Relaxed structures from a DFT study of interstitial H in amorphous In-Ga oxide (In:Ga = 1:5)

They can include metastable forms and reference structures, such as a clean host or a free molecule. Learned potentials proposed many of the starting structures, and made any amorphous part.

A periodic cell (Ga60HIn12O108, charge +1), relaxed in r2SCAN:
181
Lattice="12.9607 0 0 0 12.9607 0 0 0 12.9607" pbc="T T T"
O 12.873 2.271 0.242
O 3.242 4.988 0.229
O 4.933 11.777 0.195
Ga 5.484 0.976 0.356
Ga 11.937 3.886 0.413
O 10.644 9.872 0.517
Ga 4.541 6.254 0.648
O 3.555 7.794 0.81
O 7.876 10.766 0.922
Ga 3.134 12.282 0.927
O 5.179 2.895 0.978
O 0.523 4.967 1.002
O 10.847 6.806 0.977
Ga 8.629 12.652 1
O 7.892 7.325 1.122
Ga 9.347 2.975 1.235
Ga 11.599 11.792 1.165
O 7.863 4.054 1.314
O 1.1 7.91 1.327
In 12.135 8.585 1.364
O 2.342 2.668 1.488
O 5.656 9.384 1.459
Ga 6.181 11.201 1.599
O 6.887 0.03 1.838
O 4.327 0.551 1.824
Ga 0.57 1.501 1.816
O 2.727 10.602 1.771
O 5.794 5.703 1.89
O 1.662 12.929 1.935
O 8.972 1.379 1.955
O 10.737 4.067 1.981
Ga 3.946 9.223 1.978
O 12.72 10.56 1.981
O 12.033 0.412 2.23
O 9.969 11.8 2.21
Ga 6.165 3.916 2.251
Ga 1.545 4.151 2.257
In 9.353 9.766 2.281
Ga 3.762 2.186 2.504
Ga 10.348 5.871 2.464
Ga 1.929 7.256 2.833
Ga 1.205 11.315 2.754
Ga 7.303 7.191 2.878
O 2.532 5.505 3.018
O 0.393 2.949 3.104
O 10.948 8.529 3.147
O 5.145 11.262 3.247
Ga 7.561 1.099 3.292
O 3.373 8.315 3.434
O 7.793 9.014 3.37
O 4.517 3.622 3.474
O 8.803 6.143 3.528
O 6.924 2.846 3.635
O 11.665 5.798 3.742
In 10.782 0.118 3.833
H 5.228 10.578 3.96
O 3.364 1.258 4.124
O 5.993 7.17 4.2
O 0.761 7.542 4.17
Ga 4.584 12.794 4.244
In 11.819 3.693 4.276
O 8.887 0.664 4.457
Ga 3.692 5.011 4.461
Ga 11.796 7.538 4.522
O 0.827 11.394 4.539
O 6.257 0.476 4.748
O 9.863 3.841 4.996
Ga 4.162 8.182 5.126
Ga 7.222 9.436 5.072
O 11.431 1.618 5.212
O 10.87 11.428 5.175
Ga 6.055 3.059 5.29
Ga 9.451 5.587 5.261
O 5.388 9.578 5.415
O 3.754 11.857 5.539
O 2.519 3.972 5.558
O 5.42 4.837 5.608
O 3.471 6.492 5.577
Ga 12.43 10.555 5.588
O 7.918 11.018 5.625
Ga 3.082 2.236 5.668
Ga 6.646 6.538 5.781
O 10.622 6.854 5.917
Ga 1.355 7.902 5.916
O 12.497 8.75 5.899
In 9.267 1.999 6.008
O 7.852 8.014 6.037
O 12.767 3.794 6.195
O 2.789 8.993 6.19
Ga 7.057 12.571 6.226
In 1.875 12.222 6.267
O 4.781 2.246 6.424
O 8.005 5.486 6.452
O 7.389 2.774 6.591
Ga 9.602 11.501 6.585
O 2.006 1.277 6.734
O 0.665 6.446 6.824
Ga 12.077 2.236 6.878
O 8.638 0.115 7.031
Ga 1.309 4.688 6.955
In 4.364 10.568 7.137
O 0.306 11.115 7.132
Ga 4.433 5.59 7.169
O 5.535 7.073 7.185
O 9.795 9.713 7.288
Ga 8.713 8.303 7.601
O 5.857 12.137 7.592
O 10.42 2.485 7.661
Ga 7.494 4.236 7.718
In 11.727 7.038 7.693
O 12.852 1.033 8
O 10.867 11.792 8.039
O 2.925 5.164 8.062
O 2.71 11.431 8.106
Ga 5.02 2.586 8.248
O 5.696 4.347 8.303
Ga 1.581 1.744 8.543
O 0.985 3.602 8.571
O 9.689 7.11 8.61
Ga 1.25 10.419 8.586
O 7.435 9.043 8.748
Ga 5.931 7.89 8.841
O 12.134 8.854 8.771
O 4.716 9.358 8.795
Ga 10.841 10.115 8.774
O 3.357 2.436 8.985
O 8.8 4.287 9.021
Ga 12.112 12.693 9.01
O 1.778 8.77 9.242
Ga 6.105 12.723 9.327
O 6.125 1.635 9.379
Ga 9.984 2.805 9.401
O 12.454 6.082 9.424
Ga 2.756 4.136 9.613
O 6.981 6.433 9.608
Ga 8.758 6.019 9.758
O 4.5 6.972 9.797
Ga 3.472 8.509 9.891
O 0.189 11.345 9.871
O 7.675 11.949 10.019
O 1.548 0.84 10.124
Ga 12.755 4.379 10.094
O 10.898 0.389 10.205
O 11.588 2.991 10.229
O 8.709 1.786 10.267
Ga 7.811 10.043 10.278
O 9.867 10.444 10.327
O 4.576 12.3 10.344
In 0.181 7.929 10.395
Ga 5.582 5.531 10.549
Ga 9.131 12.927 10.667
O 4.213 4.269 10.819
Ga 3.113 0.461 10.892
Ga 7.072 2.391 10.918
O 1.481 4.259 10.984
O 6.799 4.162 11.334
O 6.177 9.885 11.261
O 9.206 5.845 11.533
O 11.363 7.986 11.522
O 8.447 8.727 11.536
O 3.434 9.421 11.536
Ga 4.641 10.847 11.524
O 1.671 7.049 11.635
Ga 0.724 11.372 11.688
Ga 10.146 9.341 11.796
O 12.125 5.092 11.906
In 11.477 1.301 11.967
O 3.955 1.579 12.114
O 0.67 9.568 12.087
O 2.431 12.095 12.127
O 6.879 1.116 12.202
Ga 10.843 6.356 12.151
O 5.82 6.578 12.247
Ga 1.482 5.407 12.434
Ga 3.968 3.393 12.495
O 9.621 12.862 12.455
O 12.39 12.344 12.556
O 10.335 2.949 12.671
Ga 2.106 8.526 12.711
In 6.827 8.651 12.834
In 7.593 5.517 12.866

A periodic cell (Ga60HIn12O108, charge +1), relaxed in HSE06:
181
Lattice="12.9607 0 0 0 12.9607 0 0 0 12.9607" pbc="T T T"
O 12.84 2.247 0.25
O 3.241 4.975 0.203
O 4.927 11.774 0.196
Ga 5.468 0.995 0.334
Ga 11.92 3.871 0.383
O 10.656 9.862 0.537
Ga 4.527 6.247 0.642
O 3.56 7.8 0.786
O 5.169 2.897 0.944
Ga 3.129 12.279 0.934
O 0.519 4.947 0.962
O 10.859 6.83 0.979
O 7.885 10.791 0.967
Ga 8.633 12.654 1.016
O 7.864 7.307 1.124
Ga 9.333 2.978 1.218
Ga 11.627 11.793 1.202
O 7.841 4.041 1.304
O 1.104 7.92 1.337
In 12.143 8.59 1.389
O 2.299 2.65 1.525
O 5.658 9.405 1.462
Ga 6.177 11.224 1.599
O 6.883 0.048 1.839
O 4.315 0.566 1.784
Ga 0.568 1.505 1.825
O 2.743 10.608 1.795
O 8.968 1.385 1.948
O 10.718 4.088 1.926
O 5.763 5.675 1.864
O 1.661 12.925 1.945
Ga 3.946 9.214 1.965
O 12.741 10.556 1.999
Ga 6.133 3.905 2.235
Ga 1.512 4.153 2.248
O 9.991 11.811 2.219
O 12.053 0.4 2.269
In 9.375 9.794 2.295
Ga 3.74 2.17 2.5
Ga 10.378 5.868 2.451
Ga 1.919 7.257 2.843
Ga 1.221 11.319 2.772
Ga 7.366 7.211 2.897
O 2.496 5.5 3.015
O 0.351 2.969 3.096
O 10.959 8.54 3.155
Ga 7.566 1.105 3.29
O 5.161 11.288 3.258
O 4.485 3.623 3.431
O 3.382 8.299 3.418
O 7.84 9.022 3.386
O 8.846 6.15 3.522
O 6.885 2.831 3.625
O 11.678 5.792 3.739
In 10.793 0.125 3.854
H 5.227 10.588 3.948
O 3.399 1.245 4.132
O 6.046 7.162 4.182
O 0.755 7.546 4.177
In 11.831 3.704 4.308
Ga 4.614 12.793 4.29
O 8.904 0.69 4.445
Ga 3.682 4.997 4.436
Ga 11.793 7.539 4.524
O 0.848 11.396 4.555
O 6.286 0.462 4.771
O 9.879 3.843 4.995
Ga 4.137 8.187 5.123
Ga 7.224 9.429 5.077
O 11.433 1.62 5.228
O 10.886 11.437 5.186
Ga 6.073 3.058 5.297
Ga 9.463 5.586 5.253
O 5.385 9.56 5.41
O 3.504 6.478 5.547
O 2.529 3.962 5.559
O 5.422 4.821 5.58
Ga 12.446 10.567 5.598
O 7.925 11.005 5.641
O 3.768 11.846 5.56
Ga 3.093 2.229 5.67
Ga 6.649 6.543 5.777
O 10.644 6.837 5.919
Ga 1.325 7.915 5.923
O 12.492 8.764 5.891
In 9.279 1.999 6.004
O 7.845 8.021 6.062
O 12.777 3.786 6.203
O 2.775 8.977 6.184
Ga 7.079 12.558 6.241
In 1.894 12.212 6.278
O 4.794 2.236 6.413
O 8.006 5.48 6.423
O 7.411 2.778 6.581
Ga 9.619 11.492 6.593
O 2.013 1.263 6.727
O 0.656 6.449 6.823
Ga 12.074 2.237 6.89
O 8.664 0.109 7.016
Ga 1.314 4.696 6.952
Ga 4.439 5.568 7.133
In 4.383 10.568 7.142
O 0.331 11.113 7.136
O 5.54 7.048 7.185
O 9.784 9.717 7.315
Ga 8.702 8.311 7.625
O 5.877 12.125 7.603
O 10.415 2.493 7.658
Ga 7.5 4.244 7.702
In 11.716 7.03 7.702
O 12.853 1.04 8.009
O 2.93 5.181 8.041
O 10.891 11.776 8.044
O 2.727 11.418 8.102
Ga 5.025 2.584 8.236
O 5.703 4.334 8.262
Ga 1.59 1.751 8.532
O 0.993 3.608 8.559
O 9.673 7.093 8.606
Ga 1.261 10.437 8.603
Ga 5.922 7.878 8.835
O 12.121 8.837 8.773
O 7.432 9.025 8.786
O 4.715 9.346 8.775
Ga 10.842 10.109 8.789
O 3.358 2.466 8.947
O 8.791 4.292 9.018
Ga 12.109 12.703 9.021
O 1.769 8.786 9.258
Ga 6.101 12.717 9.339
O 6.114 1.628 9.373
Ga 9.978 2.814 9.396
O 12.456 6.086 9.417
Ga 2.748 4.15 9.584
O 6.97 6.42 9.603
Ga 8.746 6.014 9.768
O 4.5 6.993 9.812
Ga 3.47 8.524 9.886
O 0.195 11.36 9.88
O 7.672 11.946 10.03
O 1.579 0.835 10.097
Ga 12.743 4.386 10.091
O 10.888 0.384 10.217
O 11.58 3.001 10.209
O 8.697 1.795 10.25
Ga 7.811 10.04 10.304
O 9.866 10.422 10.334
In 0.171 7.925 10.392
O 4.576 12.287 10.354
Ga 5.575 5.553 10.559
Ga 9.11 12.947 10.674
O 4.208 4.289 10.788
Ga 3.112 0.445 10.901
Ga 7.062 2.395 10.905
O 1.474 4.28 10.957
O 6.777 4.159 11.338
O 6.178 9.879 11.284
O 9.18 5.865 11.548
O 11.349 7.984 11.506
O 3.426 9.432 11.529
Ga 4.648 10.84 11.536
O 1.645 7.05 11.641
O 8.443 8.759 11.586
Ga 0.715 11.37 11.701
Ga 10.153 9.345 11.815
O 12.082 5.084 11.894
In 11.448 1.271 11.989
O 3.952 1.595 12.085
O 0.669 9.569 12.088
O 2.413 12.106 12.142
O 6.856 1.119 12.178
Ga 10.828 6.366 12.158
O 5.816 6.577 12.249
Ga 4.001 3.406 12.45
Ga 1.494 5.398 12.419
O 9.596 12.871 12.454
O 12.373 12.33 12.573
O 10.319 2.918 12.658
Ga 2.097 8.522 12.704
In 7.569 5.508 12.877
In 6.817 8.643 12.852

A periodic cell (Ga60HIn12O108, charge -1), relaxed in r2SCAN:
181
Lattice="12.9607 0 0 0 12.9607 0 0 0 12.9607" pbc="T T T"
In 6.938 8.895 0.015
O 4.875 11.809 0.083
O 3.315 4.997 0.246
Ga 5.484 0.738 0.257
O 12.902 2.239 0.254
Ga 11.978 3.866 0.415
O 10.641 9.846 0.53
Ga 4.558 6.323 0.742
Ga 3.178 12.194 0.933
O 5.195 2.956 1
O 0.57 4.946 0.974
O 10.804 6.765 0.976
O 7.904 10.687 0.977
Ga 8.588 12.597 0.983
O 7.883 7.335 1.106
O 3.542 7.817 1.052
Ga 9.349 2.945 1.2
Ga 11.585 11.779 1.172
O 7.912 4.092 1.265
O 1.058 7.87 1.337
In 12.116 8.541 1.356
O 2.341 2.661 1.548
O 2.525 10.42 1.498
O 5.724 9.354 1.632
O 4.294 0.614 1.681
Ga 0.633 1.48 1.837
O 6.856 12.939 1.791
O 8.932 1.355 1.908
O 1.689 12.863 1.948
O 10.75 4.018 1.967
O 5.84 5.726 1.98
O 12.647 10.53 2.018
O 12.055 0.401 2.238
Ga 6.237 3.916 2.213
Ga 4.01 9.499 2.211
Ga 6.392 11.067 2.22
O 9.962 11.792 2.21
Ga 1.563 4.164 2.279
In 9.398 9.737 2.346
Ga 3.835 2.188 2.474
Ga 10.321 5.812 2.457
Ga 1.186 11.247 2.704
Ga 2.043 7.316 2.793
Ga 7.262 7.12 2.861
O 4.592 11.263 2.923
O 2.594 5.519 3.004
O 0.392 2.955 3.108
O 10.997 8.486 3.165
Ga 7.509 1.037 3.257
O 7.962 8.81 3.446
O 8.775 6.044 3.512
O 6.94 2.809 3.597
O 4.55 3.584 3.567
O 3.32 8.472 3.551
H 7.138 11.043 3.611
O 11.665 5.752 3.711
In 10.771 0.094 3.825
O 3.393 1.195 4.073
O 5.968 7.227 4.227
O 0.821 7.448 4.156
Ga 4.5 12.605 4.184
In 11.81 3.667 4.273
O 8.861 0.641 4.416
Ga 3.689 5.023 4.486
Ga 11.857 7.469 4.51
O 0.853 11.31 4.513
O 6.208 0.307 4.657
O 9.864 3.828 5.011
Ga 7.184 9.466 5.005
O 11.407 1.592 5.202
Ga 5.987 3.105 5.206
Ga 4.161 8.237 5.196
O 10.876 11.404 5.176
Ga 9.444 5.58 5.258
O 2.516 3.938 5.547
Ga 3.088 2.18 5.601
O 5.403 4.885 5.608
O 3.435 6.519 5.596
O 5.416 9.536 5.605
Ga 12.434 10.49 5.552
O 3.744 11.854 5.633
Ga 6.649 6.611 5.801
O 7.94 10.932 5.809
O 10.664 6.802 5.91
Ga 1.422 7.81 5.895
O 12.53 8.689 5.887
In 9.225 1.983 5.973
O 7.859 8.048 6.038
O 12.76 3.755 6.193
Ga 7.04 12.524 6.186
O 2.764 8.976 6.292
In 1.848 12.177 6.282
O 4.779 2.24 6.377
O 7.993 5.506 6.438
O 7.352 2.795 6.506
Ga 9.612 11.49 6.61
O 1.995 1.254 6.696
O 0.661 6.398 6.824
Ga 12.04 2.214 6.87
Ga 1.312 4.648 6.947
O 8.619 0.13 6.989
O 0.256 11.082 7.117
Ga 4.443 5.596 7.189
O 5.539 7.074 7.228
In 4.364 10.573 7.211
O 9.894 9.681 7.295
O 10.383 2.455 7.646
Ga 8.722 8.341 7.585
O 5.854 12.159 7.591
Ga 7.478 4.225 7.664
In 11.754 7.081 7.697
O 12.846 1.022 7.98
O 2.925 5.157 8.053
O 2.651 11.397 8.135
O 10.83 11.819 8.077
Ga 5.02 2.579 8.198
O 5.695 4.337 8.267
Ga 1.587 1.742 8.505
O 0.992 3.598 8.573
O 9.695 7.127 8.598
Ga 1.195 10.359 8.578
O 12.202 8.881 8.806
O 7.45 9.051 8.755
Ga 10.887 10.127 8.796
O 3.361 2.439 8.938
Ga 5.928 7.911 8.873
O 4.721 9.381 8.893
O 8.78 4.296 8.979
Ga 12.104 12.713 9.024
O 6.138 1.655 9.345
O 1.796 8.758 9.29
Ga 6.112 12.741 9.315
Ga 9.977 2.828 9.386
O 12.472 6.126 9.449
Ga 2.757 4.127 9.602
O 6.965 6.453 9.649
Ga 8.743 6.028 9.72
O 4.484 6.969 9.805
O 0.156 11.345 9.866
Ga 3.47 8.5 9.977
O 7.694 11.961 9.995
O 1.543 0.864 10.097
Ga 12.755 4.417 10.113
O 10.889 0.418 10.218
O 11.591 3.023 10.181
O 8.703 1.823 10.267
Ga 7.835 10.044 10.28
O 9.889 10.422 10.332
O 4.56 12.305 10.282
In 0.233 7.936 10.477
Ga 5.553 5.571 10.605
Ga 9.108 0.011 10.676
O 4.215 4.274 10.793
Ga 3.101 0.473 10.895
Ga 7.046 2.406 10.907
O 1.491 4.334 10.974
O 6.778 4.165 11.349
O 6.221 9.912 11.273
O 9.208 5.83 11.489
Ga 4.666 10.856 11.483
O 11.382 7.971 11.557
O 8.46 8.724 11.552
O 3.476 9.419 11.606
O 1.759 7.119 11.724
Ga 0.723 11.373 11.682
Ga 10.16 9.328 11.805
O 12.099 5.07 11.912
In 11.496 1.274 11.99
O 4.023 1.619 12.024
Ga 10.829 6.334 12.146
O 0.683 9.576 12.093
O 2.372 12.152 12.115
O 6.892 1.098 12.161
O 5.77 6.548 12.286
Ga 4.086 3.409 12.484
Ga 1.598 5.445 12.458
O 9.598 12.82 12.451
O 12.358 12.315 12.555
O 10.365 2.915 12.656
In 7.593 5.589 12.836
Ga 2.159 8.641 12.872

A periodic cell (Ga60HIn12O108, charge -1), relaxed in HSE06:
181
Lattice="12.9607 0 0 0 12.9607 0 0 0 12.9607" pbc="T T T"
In 6.972 8.933 0.05
O 4.844 11.826 0.072
Ga 5.461 0.74 0.244
O 3.308 4.987 0.233
O 12.862 2.217 0.259
Ga 11.954 3.853 0.38
O 10.663 9.842 0.556
Ga 4.547 6.318 0.742
O 0.56 4.927 0.934
Ga 3.154 12.213 0.923
O 5.175 2.947 0.983
O 10.813 6.799 0.979
O 3.551 7.83 1.029
O 7.931 10.69 1.007
Ga 8.592 12.599 0.996
O 7.846 7.319 1.099
Ga 9.324 2.956 1.179
O 7.879 4.088 1.248
Ga 11.604 11.764 1.215
O 1.066 7.882 1.345
In 12.13 8.547 1.389
O 2.539 10.46 1.541
O 2.308 2.653 1.576
O 5.727 9.389 1.626
O 4.282 0.613 1.673
Ga 0.614 1.491 1.845
O 6.861 12.933 1.797
O 8.916 1.366 1.889
O 10.722 4.047 1.905
O 5.808 5.714 1.985
O 1.673 12.88 1.951
O 12.667 10.527 2.056
Ga 6.202 3.91 2.201
Ga 4.018 9.521 2.214
O 9.974 11.799 2.226
O 12.058 0.392 2.267
Ga 1.534 4.172 2.263
Ga 6.413 11.074 2.256
Ga 10.34 5.817 2.443
In 9.418 9.758 2.376
Ga 3.813 2.176 2.471
Ga 1.201 11.27 2.726
Ga 2.04 7.323 2.801
Ga 7.288 7.12 2.866
O 2.561 5.519 3.002
O 4.629 11.26 2.961
O 0.351 2.981 3.093
O 11.003 8.497 3.178
Ga 7.512 1.042 3.25
O 7.98 8.817 3.447
O 4.525 3.581 3.539
O 8.802 6.054 3.503
O 3.34 8.461 3.534
O 6.907 2.8 3.583
H 7.197 11.061 3.628
O 11.666 5.75 3.709
In 10.781 0.101 3.848
O 3.411 1.187 4.082
O 6.01 7.224 4.223
O 0.816 7.457 4.158
Ga 4.521 12.605 4.204
In 11.823 3.682 4.304
O 8.88 0.674 4.397
Ga 3.68 5.01 4.465
Ga 11.854 7.471 4.515
O 0.872 11.328 4.533
O 6.23 0.298 4.668
O 9.879 3.833 5.006
Ga 7.194 9.446 5.016
O 11.411 1.6 5.212
Ga 5.997 3.101 5.206
Ga 9.455 5.583 5.247
Ga 4.146 8.234 5.192
O 10.893 11.414 5.189
O 2.52 3.931 5.548
Ga 3.095 2.176 5.603
O 5.406 4.868 5.586
O 3.465 6.505 5.573
O 5.421 9.506 5.614
Ga 12.455 10.509 5.564
O 3.764 11.846 5.646
Ga 6.657 6.612 5.802
O 7.95 10.918 5.807
O 10.683 6.789 5.913
Ga 1.391 7.829 5.899
O 12.529 8.707 5.877
In 9.231 1.987 5.964
O 7.867 8.045 6.06
O 12.765 3.753 6.203
Ga 7.056 12.508 6.187
O 2.756 8.96 6.279
In 1.877 12.171 6.292
O 4.788 2.233 6.367
O 7.997 5.496 6.41
O 7.367 2.796 6.493
Ga 9.624 11.484 6.616
O 2.002 1.242 6.691
O 0.653 6.404 6.818
Ga 12.032 2.219 6.882
Ga 1.318 4.657 6.944
O 8.638 0.121 6.963
O 0.287 11.085 7.125
Ga 4.446 5.578 7.155
O 5.55 7.047 7.231
In 4.389 10.568 7.21
O 9.879 9.691 7.326
O 10.369 2.456 7.638
Ga 7.48 4.228 7.646
Ga 8.718 8.345 7.609
O 5.878 12.139 7.595
In 11.747 7.074 7.706
O 12.845 1.036 7.987
O 2.932 5.17 8.037
O 2.678 11.382 8.128
O 10.855 11.813 8.081
Ga 5.025 2.575 8.187
O 5.7 4.323 8.236
Ga 1.595 1.75 8.492
O 1.005 3.603 8.56
O 9.683 7.106 8.593
Ga 1.214 10.381 8.593
O 12.187 8.868 8.806
O 7.452 9.028 8.791
Ga 10.894 10.13 8.809
O 3.362 2.462 8.906
Ga 5.924 7.891 8.872
O 4.728 9.367 8.876
O 8.767 4.298 8.97
Ga 12.107 12.727 9.035
O 6.127 1.639 9.337
O 1.789 8.774 9.3
Ga 6.11 12.728 9.318
Ga 9.964 2.837 9.376
O 12.482 6.137 9.441
Ga 2.748 4.135 9.579
Ga 8.731 6.02 9.726
O 6.955 6.437 9.651
O 4.482 6.979 9.816
O 0.161 11.353 9.874
Ga 3.471 8.509 9.963
O 7.695 11.954 9.997
O 1.575 0.85 10.061
O 11.574 3.053 10.142
Ga 12.74 4.431 10.109
O 10.894 0.416 10.238
O 8.693 1.817 10.247
Ga 7.839 10.041 10.3
O 9.898 10.421 10.342
O 4.562 12.289 10.285
In 0.227 7.938 10.471
Ga 5.542 5.568 10.607
Ga 9.101 0.016 10.668
O 4.201 4.276 10.778
Ga 3.103 0.455 10.895
Ga 7.037 2.395 10.895
O 1.478 4.347 10.951
O 6.767 4.149 11.335
O 6.232 9.915 11.304
O 9.188 5.855 11.501
O 11.374 7.978 11.539
Ga 4.674 10.847 11.493
O 8.475 8.76 11.589
O 3.47 9.425 11.59
O 1.735 7.11 11.721
Ga 0.711 11.364 11.694
Ga 10.18 9.347 11.825
O 12.052 5.068 11.899
In 11.449 1.219 12.043
O 4.007 1.619 12.014
O 6.867 1.097 12.149
O 0.694 9.57 12.096
O 2.342 12.166 12.12
Ga 10.815 6.356 12.153
O 5.753 6.503 12.285
Ga 1.605 5.432 12.441
O 9.574 12.82 12.445
Ga 4.095 3.411 12.461
O 10.344 2.881 12.64
O 12.338 12.284 12.579
In 7.57 5.581 12.828
Ga 2.163 8.613 12.853

A periodic cell (Ga60HIn12O108, charge +1), relaxed in r2SCAN:
181
Lattice="12.9607 0 0 0 12.9607 0 0 0 12.9607" pbc="T T T"
O 4.946 11.818 0.141
O 12.913 2.283 0.248
Ga 5.47 0.955 0.317
O 3.277 4.997 0.275
Ga 11.976 3.897 0.44
O 10.645 9.869 0.496
Ga 4.53 6.284 0.812
O 10.834 6.783 0.95
O 7.891 10.802 0.894
Ga 3.134 12.265 0.907
O 5.204 2.901 0.984
O 0.564 4.965 1.022
Ga 8.63 12.642 1.011
O 7.906 7.272 1.06
O 3.501 7.767 1.131
Ga 11.594 11.79 1.161
Ga 9.375 2.958 1.253
O 7.888 4.046 1.292
O 5.617 9.365 1.299
O 1.059 7.892 1.359
In 12.126 8.578 1.351
O 2.382 2.682 1.54
Ga 6.172 11.182 1.548
O 2.667 10.571 1.709
O 6.886 0.041 1.812
O 4.316 0.548 1.771
Ga 0.595 1.517 1.828
O 1.655 12.93 1.911
O 9.006 1.368 1.999
O 10.763 4.049 2
O 12.677 10.559 2.015
O 5.807 5.703 2.055
O 12.026 0.434 2.206
Ga 6.209 3.889 2.238
In 9.336 9.724 2.206
O 9.969 11.774 2.225
Ga 1.593 4.179 2.291
Ga 4.094 9.483 2.294
Ga 10.35 5.862 2.445
Ga 3.769 2.117 2.566
Ga 1.194 11.313 2.721
Ga 7.3 7.114 2.813
Ga 2.048 7.336 2.815
O 2.604 5.534 3.045
O 0.42 2.962 3.12
O 10.918 8.492 3.114
O 5.052 11.08 3.077
Ga 7.529 1.068 3.278
O 7.765 8.992 3.256
O 8.8 6.11 3.499
O 6.961 2.826 3.625
O 4.533 3.53 3.583
O 3.349 8.468 3.607
O 11.657 5.785 3.731
In 10.77 0.122 3.796
O 3.385 1.108 4.128
O 0.784 7.501 4.149
O 6.101 7.346 4.241
Ga 4.585 12.534 4.157
In 11.829 3.699 4.271
O 8.832 0.543 4.46
Ga 3.692 5.013 4.507
Ga 11.789 7.519 4.486
O 0.836 11.402 4.516
H 8.134 11.344 4.59
O 6.213 0.366 4.686
Ga 6.936 9.205 4.894
O 9.864 3.836 4.979
O 11.377 1.599 5.199
Ga 5.998 3.087 5.228
Ga 9.446 5.588 5.241
O 10.879 11.461 5.209
Ga 3.96 8.274 5.344
O 7.695 10.951 5.36
Ga 3.104 2.169 5.622
O 2.526 3.927 5.566
O 5.432 4.887 5.578
Ga 12.457 10.546 5.552
O 3.79 11.767 5.588
O 3.468 6.495 5.654
Ga 6.646 6.562 5.813
O 5.32 9.433 5.761
In 9.245 2.001 5.933
O 10.629 6.828 5.91
Ga 1.239 7.858 5.924
O 12.43 8.743 5.852
O 7.875 8.047 6.005
O 12.76 3.744 6.201
Ga 6.997 12.575 6.21
In 1.907 12.179 6.259
O 4.788 2.244 6.407
O 8.001 5.472 6.424
O 2.575 8.997 6.369
O 7.371 2.744 6.521
O 2.033 1.239 6.726
Ga 9.796 11.617 6.727
O 0.605 6.387 6.836
Ga 12.036 2.204 6.875
O 8.608 0.028 6.993
Ga 1.31 4.649 6.961
O 0.329 11.071 7.108
Ga 4.447 5.585 7.208
O 5.588 7.021 7.273
O 9.755 9.834 7.344
In 4.397 10.617 7.293
O 10.364 2.408 7.643
Ga 8.679 8.392 7.57
O 5.909 12.137 7.638
Ga 7.494 4.197 7.662
In 11.686 7.006 7.723
O 12.859 1.03 7.985
O 2.933 5.132 8.074
O 10.976 11.824 8.143
Ga 5.013 2.576 8.232
O 2.696 11.459 8.157
O 5.71 4.323 8.271
Ga 1.592 1.741 8.513
O 0.999 3.593 8.586
O 9.644 7.167 8.58
Ga 1.264 10.376 8.567
O 7.405 9.079 8.743
O 12.148 8.831 8.771
Ga 10.889 10.118 8.823
Ga 5.916 7.901 8.899
O 4.677 9.339 8.909
O 3.367 2.403 9.004
O 8.794 4.307 8.971
Ga 12.222 12.738 9.122
O 1.785 8.774 9.322
O 6.15 1.652 9.359
Ga 9.981 2.832 9.382
Ga 6.139 12.748 9.381
O 12.445 6.099 9.467
Ga 2.768 4.116 9.631
Ga 8.733 6.043 9.717
O 6.96 6.485 9.732
O 4.475 6.94 9.844
O 0.21 11.298 9.893
Ga 3.449 8.461 10.012
O 7.716 11.973 10.037
O 1.517 0.826 10.096
Ga 12.771 4.393 10.117
O 10.934 0.415 10.249
O 11.582 3.025 10.197
O 8.724 1.808 10.268
Ga 7.825 10.056 10.279
O 9.878 10.441 10.344
O 4.577 12.298 10.327
In 0.213 7.936 10.454
Ga 5.548 5.546 10.626
Ga 9.158 0.001 10.7
O 4.221 4.24 10.842
Ga 3.097 0.463 10.873
Ga 7.077 2.406 10.905
O 1.501 4.29 11
O 6.194 9.896 11.235
O 6.813 4.172 11.324
O 9.244 5.816 11.472
O 11.37 7.982 11.524
O 8.44 8.705 11.518
Ga 4.65 10.837 11.521
O 1.744 7.088 11.701
O 3.492 9.37 11.657
Ga 0.739 11.333 11.713
Ga 10.134 9.314 11.793
O 12.158 5.087 11.927
In 11.497 1.306 12.015
O 3.938 1.588 12.099
Ga 10.86 6.336 12.124
O 2.436 12.088 12.102
O 6.869 1.117 12.166
O 0.698 9.548 12.151
O 5.776 6.535 12.348
Ga 3.97 3.393 12.537
Ga 1.533 5.432 12.463
O 9.644 12.898 12.486
O 12.404 12.329 12.56
O 10.364 2.959 12.688
In 7.648 5.491 12.813
In 6.778 8.57 12.766
Ga 2.163 8.551 12.868
